Relaxed structures: amorphous Nb44Te56 oxide

A learned potential made each cell by melting and quenching, and DFT then relaxed it at 0 K.

A cell of the glass, with its volume free (Nb14O71Te18), relaxed in r2SCAN+rVV10:
103
Lattice="11.8076 0 0 0 11.8076 0 0 0 11.8076" pbc="T T T"
Te 2.854 10.154 0.061
Nb 11.76 7.891 0.2
O 11.11 11.368 0.151
Nb 3.594 3.254 0.437
Nb 9.528 0.696 0.513
O 1.817 0.01 0.622
O 5.127 2.071 0.716
O 10.038 8.752 0.652
Nb 6.751 3.018 0.848
O 1.467 9.136 0.846
O 9.377 4.363 1.091
O 3.202 6.806 1.104
O 10.953 2.035 1.229
O 8.119 1.786 1.264
O 5.043 4.432 1.404
Te 5.848 8.001 1.401
O 7.384 9.039 1.422
O 2.496 3.135 1.823
O 0.424 7.089 1.924
Te 10.962 3.711 2.059
O 9.616 11.554 2.382
O 6.586 6.637 2.477
Te 2.274 7.175 2.709
O 4.873 9.047 2.692
O 6.977 3.614 2.849
Nb 5.383 5.185 3.147
Te 0.935 0.741 3.196
O 9.716 3.308 3.412
O 1.733 5.441 3.415
O 0.521 2.797 3.459
O 4.109 6.434 3.477
O 1.433 10.798 3.948
Nb 2.205 3.685 4.078
O 4.169 3.78 4.064
O 2.476 1.419 4.236
O 4.61 11.245 4.167
Te 9.635 11.439 4.225
Nb 8.068 2.953 4.34
O 11.209 0.73 4.408
Te 10.918 6.972 4.358
O 8.484 1.093 4.617
Te 5.036 9.457 4.62
O 0.572 8.109 4.672
O 6.14 5.245 4.962
O 7.587 9.737 5.018
O 3.285 8.946 5.09
O 9.72 8.084 5.193
O 6.371 2.592 5.384
Nb 3.635 0.42 5.609
O 11.296 5.595 5.618
Nb 1.232 9.788 5.597
O 8.59 4.079 5.667
O 1.921 3.713 5.795
Te 5.292 3.955 6.116
O 11.512 10.384 6.146
O 2.017 6.352 6.341
Nb 8.23 8.777 6.403
O 2.269 11.422 6.438
O 4.987 10.936 6.636
O 4.104 1.816 6.669
O 8.284 6.726 6.947
Te 3.103 7.53 7.26
O 9.219 9.921 7.318
Te 0.326 5.462 7.393
O 1.818 8.903 7.358
O 6.613 4.406 7.476
Nb 8.453 4.984 7.474
O 6.544 8.936 7.549
O 10.347 4.334 7.732
O 11.392 6.962 8.067
O 8.535 2.69 8.411
Te 5.555 10.367 8.371
O 6.983 11.581 8.643
Te 10.98 9.479 8.803
Te 6.476 1.767 8.915
Te 3.288 2.022 8.946
O 2.826 6.609 8.898
O 4.634 3.281 9.014
Te 10.274 2.608 9.084
O 4.626 0.67 9.194
O 11.344 11.296 9.26
O 8.391 5.365 9.354
Te 6.673 7.161 9.836
O 9.352 9.186 9.822
O 2.001 10.763 10.215
O 10.372 3.959 10.391
O 0.053 8.885 10.398
O 6.667 8.984 10.478
O 9.68 1.472 10.621
O 6.867 1.894 10.673
O 5.176 6.548 10.72
Te 0.667 0.263 10.844
O 2.884 2.073 10.825
O 3.356 8.572 10.782
Nb 3.034 6.659 10.869
O 1.214 6.668 11.123
O 3.214 4.746 11.173
Nb 9.131 5.245 11.211
O 7.928 7.007 11.308
O 10.493 6.428 11.497
Nb 8.484 9.257 11.532
O 7.24 4.399 11.57
O 8.365 11.086 11.716

A cell of the glass, with its volume free (Nb14O71Te18), relaxed in r2SCAN+rVV10:
103
Lattice="11.544 0 0 0 11.544 0 0 0 11.544" pbc="T T T"
O 8.362 10.225 0.142
O 5.715 0.083 0.401
Te 2.134 5.999 0.445
O 3.827 6.801 0.521
Nb 9.603 0.21 0.641
O 8.712 3.906 0.809
O 6.22 5.019 0.848
O 6.599 8.163 0.857
O 0.529 8.862 0.912
O 10.608 1.872 0.998
O 8.086 1.129 1.397
Te 10.451 3.718 1.413
Nb 4.755 8.36 1.369
O 2.878 11.216 1.363
Te 6.29 1.646 1.457
O 1.963 2.791 1.506
O 9.542 7.999 1.863
O 10.256 10.672 1.95
Nb 7.784 7.575 2.238
O 3.017 8.611 2.367
Nb 11.095 9.002 2.624
O 3.809 4.509 2.662
Nb 5.566 5.093 2.763
O 5.448 6.982 2.75
O 5.195 9.717 2.771
O 6.804 3.338 2.853
O 7.881 5.843 3.006
Te 2.878 10.343 3.144
O 6.459 0.438 3.243
Nb 2.36 3.194 3.208
O 1.082 4.653 3.178
O 0.191 7.243 3.187
O 1.019 10.073 3.286
O 9.531 3.459 3.4
O 7.512 8.828 3.522
O 3.8 1.906 3.771
O 1.048 2.012 4.065
Nb 7.998 4.073 4.188
Nb 6.422 10.416 4.236
Te 1.301 6.22 4.331
O 10.218 9.452 4.321
O 5.976 4.852 4.545
O 10.486 0.717 5.091
Te 5.049 1.819 5.186
O 3.089 9.096 5.208
O 8.056 10.816 5.197
Te 11.282 2.49 5.34
O 2.608 4.046 5.316
O 5.092 11.48 5.398
O 7.949 2.689 5.55
O 11.531 5.446 5.459
Te 4.476 7.634 5.559
O 5.767 8.996 5.604
O 8.46 5.297 5.706
O 0.965 7.622 5.798
Te 9.887 10.582 5.774
Te 8.111 7.032 6.296
O 0.704 10.409 6.332
O 9.937 7.491 6.521
O 3.897 2.106 6.644
O 0.961 2.384 6.791
Nb 1.847 9.107 6.779
O 5.852 6.528 6.889
Nb 2.533 3.686 7.115
O 3.559 7.599 7.209
O 9.922 3.468 7.286
Nb 0.022 6.531 7.254
Te 8.175 2.812 7.49
O 8.81 1.05 7.642
O 1.323 5.112 7.659
O 4.064 4.727 7.764
O 8.028 6.575 8.119
O 0.759 8.063 8.148
O 2.765 9.957 8.248
Te 2.95 0.331 8.428
Te 4.989 6.135 8.562
O 10.442 6.145 8.766
O 9.05 10.137 8.817
O 2.677 2.613 8.94
Te 10.291 0.24 9.041
O 4.575 0.08 9.349
Te 10.754 3.848 9.321
O 6.252 4.94 9.445
O 11.065 1.976 9.612
O 8.859 3.746 9.612
Nb 8.939 7.233 9.703
O 7.45 8.462 9.828
Te 7.552 10.382 9.995
O 2.185 0.188 10.211
O 8.852 0.715 10.237
O 10.408 8.217 10.451
O 1.491 7.097 10.596
Te 0.585 8.944 10.591
O 10.948 10.978 10.803
Te 2.188 2.632 10.87
O 2.78 4.583 10.883
Nb 7.287 4.316 11.029
O 8.434 6.145 11.012
O 6.675 2.584 11.211
O 11.194 4.316 11.204
Nb 3.948 11.374 11.312
O 3.829 1.909 11.403
O 4.261 9.465 11.417

A cell of the glass, with its volume free (Nb14O71Te18), relaxed in r2SCAN+rVV10:
103
Lattice="11.361 0 0 0 11.361 0 0 0 11.361" pbc="T T T"
O 0.131 0.615 0.04
O 8.085 4.592 0.003
O 6.817 1.204 0.371
O 11.033 8.852 0.38
O 3.235 2.487 0.574
O 5.585 3.403 0.729
O 9.943 6.289 0.666
O 4.202 11.228 0.716
Te 5.415 8.015 0.825
O 4.631 6.312 0.929
Te 8.486 0.858 1.079
Nb 1.425 8.53 1.159
O 3.458 8.665 1.621
Nb 8.984 4.897 1.737
O 10.409 3.863 1.86
O 1.686 10.46 1.978
O 7.655 10.585 1.996
O 6.838 5.355 2.117
Te 2.382 2.831 2.229
Te 3.492 10.679 2.429
O 8.014 3.117 2.531
O 0.724 7.661 2.629
Te 8.769 9.186 2.66
O 10.384 10.11 2.805
O 3.455 4.167 2.926
O 3.065 1.264 3.032
Te 6.327 3.793 3.093
O 9.466 6.251 3.154
Te 11.018 0.558 3.659
O 9.07 0.698 3.767
O 5.854 8.797 3.802
Te 11.247 6.202 3.885
Te 3.84 7.477 4.207
O 2.648 9.037 4.328
O 8.412 9.32 4.533
O 10.755 2.25 4.667
O 7.226 4.388 4.68
O 6.688 1.335 4.841
O 2.443 6.283 4.753
O 1.538 3.767 4.878
O 4.925 5.597 4.925
O 4.303 2.808 5.002
Nb 3.327 4.457 5.109
Te 8.509 1.839 5.247
O 10.927 7.566 5.151
O 10.399 4.953 5.317
O 0.136 11.152 5.287
Te 6.699 9.028 5.42
O 4.324 11.251 5.482
O 7.032 7.189 5.766
Nb 5.085 1.406 6.048
O 4.284 8.273 6.013
Nb 0.013 3.59 6.067
Nb 6.665 5.353 6.286
Te 2.8 9.592 6.299
O 9.024 0.408 6.379
O 1.174 1.857 6.812
O 1.688 8.147 6.858
O 5.978 3.445 7.001
O 3.362 4.556 6.971
Nb 11.086 8.097 7.037
Nb 10.955 0.621 7.143
O 10.201 2.504 7.157
O 10.896 9.849 7.294
O 6.251 0.545 7.383
O 8.19 5.01 7.367
O 9.14 7.852 7.364
O 3.807 1.949 7.515
O 0.651 4.733 7.514
O 5.425 5.809 7.627
O 3.652 9.766 8.192
Nb 4.737 4.101 8.343
O 1.075 0.093 8.449
Nb 2.184 1.734 8.522
O 7.391 9.737 8.531
O 0.117 7.238 8.742
O 9.909 0.403 8.825
Te 8.02 7.822 8.874
Te 7.135 0.184 8.969
Te 1.622 5.346 8.999
O 2.646 3.629 9.161
Te 8.585 4.36 9.226
O 0.455 2.427 9.354
O 6.715 4.538 9.442
O 9.174 6.14 9.495
O 5.202 2.514 9.615
O 3.156 0.809 9.918
O 4.56 5.102 10.034
O 9.356 8.493 10.03
Nb 3.657 10.181 9.982
O 5.533 11.286 9.965
O 0.208 5.022 10.223
Te 10.737 10.668 10.161
O 4.777 8.69 10.547
Nb 10.798 7.114 10.667
O 2.114 9.608 10.724
O 9.473 2.344 10.942
Te 11.315 2.561 11.134
O 9 10.893 11.11
Nb 4.9 1.694 11.186
O 6.781 6.99 11.155
Nb 6.009 5.126 11.303
O 1.339 7.068 11.302

A cell of the glass, with its volume free (Nb14O71Te18), relaxed in r2SCAN+rVV10:
103
Lattice="11.3853 0 0 0 11.3853 0 0 0 11.3853" pbc="T T T"
O 3.774 2.153 0.044
Nb 8.898 4.457 0.012
O 9.167 6.411 0.059
O 0.352 8.518 0.09
Te 4.231 4.067 0.172
O 0.519 11.044 0.53
O 8.357 2.71 0.772
O 7.007 5.091 0.841
O 7.869 11.337 0.832
Te 9.413 1.143 0.954
Nb 4.659 8.909 0.996
O 4.836 11.021 1.018
Nb 1.569 2.033 1.086
O 0.944 6.056 1.169
O 4.902 7.023 1.262
O 2.353 3.732 1.462
O 9.719 9.585 1.542
O 6.624 9.104 1.6
O 11.367 2.387 1.737
O 9.693 4.818 1.879
Te 9.76 6.693 1.919
Te 0.19 9.714 1.906
O 2.424 0.642 2.127
Nb 6.316 6.048 2.266
O 7.928 7.055 2.423
Nb 7.875 10.193 2.418
O 3.674 9.46 2.638
Te 4.114 11.347 2.706
Nb 1.856 5.232 2.793
O 11.246 11.134 3.144
O 8.473 0.688 3.255
O 3.66 4.724 3.394
O 6.244 4.637 3.454
O 6.386 10.858 3.523
O 5.562 2.154 3.616
O 1.948 6.981 3.64
O 0.685 4.413 3.772
O 5.413 7.158 3.848
O 9.723 6.456 4.032
O 9.066 9.62 4.079
Te 9.518 3.51 4.36
Te 4.733 3.641 4.547
Nb 6.982 1.08 4.558
O 10.487 1.949 4.7
O 3.187 2.363 4.668
Nb 10.199 -0.001 4.757
O 7.86 2.796 4.978
O 11.306 8.47 5.027
Nb 9.389 7.853 5.165
Nb 1.638 7.798 5.335
O 7.494 7.906 5.392
O 5.145 9.24 5.563
Te 5.629 7.392 5.656
O 8.416 0.256 5.794
O 5.771 0.525 5.931
O 2.468 9.365 5.856
O 10.066 4.258 6.005
O 3.458 6.717 5.99
Te 3.959 10.735 6.022
O 0.007 11.157 5.979
Te 1.829 2.46 6.147
O 2.653 4.194 6.356
O 9.826 6.873 6.719
O 1.134 6.691 6.778
O 9.275 9.395 6.997
Te 7.552 10.233 7.029
O 2.922 1.265 7.138
O 7.643 4.989 7.199
Te 2.826 5.77 7.544
O 4.782 5.11 7.657
Te 9.427 4.672 7.789
O 4.181 10.328 7.831
O 6.57 2.732 8.004
O 0.873 3.027 8.059
O 9.505 2.757 8.184
Te 10.492 8.06 8.28
O 6.849 8.86 8.366
O 7.77 0.089 8.505
Nb 6.288 4.695 8.621
O 3.673 7.68 8.639
O 0.277 0.491 8.773
O 8.893 7.293 8.976
O 1.586 9.246 9.157
Nb 11.064 2.3 9.282
O 5.19 0.784 9.435
Te 6.928 1.555 9.409
Nb 3.676 9.279 9.408
Te 3.371 1.574 9.53
O 6.339 6.47 9.501
O 0.026 6.611 9.588
O 10.253 9.626 9.589
O 8.095 4.471 9.659
Te 7.352 7.991 9.946
Nb 0.464 10.483 9.987
O 2.782 11.269 10.032
O 5.531 3.668 10.13
O 3.083 4.829 10.37
O 9.872 1.06 10.503
O 5.328 9.13 10.481
O 1.295 2.079 10.59
O 10.45 3.736 10.552
Te 1.353 7.013 10.896
O 3.066 8.838 11.335

A cell of the glass, with its volume free (Nb14O71Te18), relaxed in r2SCAN+rVV10:
103
Lattice="11.472 0 0 0 11.472 0 0 0 11.472" pbc="T T T"
O 9.147 0.448 0.122
Te 5.613 8.976 0.156
O 3.8 9.641 0.444
O 4.453 0.693 0.566
Nb 6.108 5.788 0.595
O 4.844 7.271 0.59
O 8.014 4.88 0.791
Nb 0.954 4.757 0.863
Te 5.004 2.475 0.967
O 0.844 10.585 1.017
O 9.178 7.229 1.482
O 10.849 5.265 1.606
O 2.437 5.64 1.657
O 6.313 9.411 1.771
O 5.447 4.601 1.881
O 10.072 10.216 1.935
O 1.44 3.208 1.965
O 10.985 1.162 2.299
O 6.164 1.757 2.312
Te 8.311 10.753 2.447
Nb 8.93 5.53 2.517
O 6.915 6.547 2.507
Te 2.678 7.402 2.542
O 3.921 2.536 2.656
O 9.52 3.523 2.715
Te 0.544 11.113 2.816
O 2.14 0.624 2.931
O 4.215 6.936 3.468
Nb 2.095 2.545 3.613
O 8.833 0.692 3.691
O 1.234 6.775 3.694
Nb 10.085 2.173 3.774
O 2.407 9.237 3.791
O 8.337 9.414 3.803
O 7.767 4.762 3.912
Te 5.978 5.532 3.878
O 9.571 6.717 3.889
Nb 5.126 1.519 4.001
O 5.106 11.199 4.179
O 0.437 2.067 4.471
O 2.08 4.26 4.566
Te 10.14 8.368 4.563
Te 6.126 8.81 4.731
O 3.506 1.929 4.924
O 10.897 4.508 5.039
O 6.453 2.34 5.113
Nb 1.01 5.645 5.244
O 6.412 6.983 5.172
Te 3.058 10.243 5.257
O 9.378 2.544 5.617
O 4.379 8.898 5.67
O 11.26 7.292 5.783
O 9 8.276 6.054
O 2.541 6.432 6.181
O 9.188 11.034 6.278
O 6.766 9.44 6.406
Te 7.501 1.91 6.659
Nb 9.965 4.156 6.727
O 2.103 9.308 6.677
O 9.176 5.798 6.856
O 4.355 11.375 7.006
O 7.946 3.668 7.208
O 0.265 5.339 7.18
Nb 8.628 9.854 7.399
O 0.047 0.993 7.455
O 10.715 9.22 7.539
O 5.617 5.353 7.743
Nb 10.303 7.2 7.663
O 5.957 2.333 7.779
Te 2.91 7.269 7.8
Te 3.377 2.404 7.95
Te 5.154 10.16 8.122
O 1.689 3.356 8.184
O 6.955 10.906 8.258
O 10.653 3.431 8.445
O 1.103 7.82 8.352
Te 0.944 9.818 8.423
O 8.84 7.955 8.569
Nb 6.181 4.086 8.749
O 2.577 5.689 8.764
Nb 0.383 1.867 8.897
O 2.395 1.185 9.064
O 10.645 6.103 9.216
O 9.218 10.784 9.174
O 4.293 3.268 9.316
Nb 0.785 5.039 9.265
O 8.438 1.852 9.371
O 2.783 9.648 9.361
O 7.968 4.503 9.632
O 4.816 11.257 9.726
Te 7.851 0.222 10.157
O 0.011 9.383 10.212
O 11.445 0.641 10.33
O 0.675 3.622 10.642
O 5.647 4.887 10.569
Te 3.198 11.105 10.822
Te 8.559 3.316 10.944
O 1.086 6.033 10.862
O 7.211 7.299 11.12
Te 9.099 7.495 11.081
O 6.93 2.435 11.322
O 9.001 9.355 11.314
Nb 10.674 10.639 11.337
